Relaxed surfaces of ZrHf3B4 (Pmm2)

Miller indices refer to the conventional cell with roughly a = 3.2 Å, b = 3.6 Å, c = 9.2 Å. A slab's termination, or an adsorbate's site, needn't be the most stable one. Unless it was free, the lattice is the bulk crystal's, which may come from another functional.

A (001) slab (8 B, 6 Hf and 2 Zr atoms), relaxed in r2SCAN with the first 8 atoms held:
16
Lattice="3.2316 0 0 0 3.5203 0 0 0 31.3797" pbc="T T F"
Hf 0 1.76 12.066
B 1.616 0 12.844
B 0 0 13.856
Zr 1.616 1.76 14.688
Hf 0 0 16.692
B 1.616 1.76 17.48
B 0 1.76 18.508
Hf 1.616 0 19.289
Hf 0 0 7.572
B 1.616 1.76 8.312
B 0 1.76 9.305
Hf 1.616 0 10.097
Hf 0 1.76 21.26
B 1.616 0 22.05
B 0 0 23.013
Zr 1.616 1.76 23.833
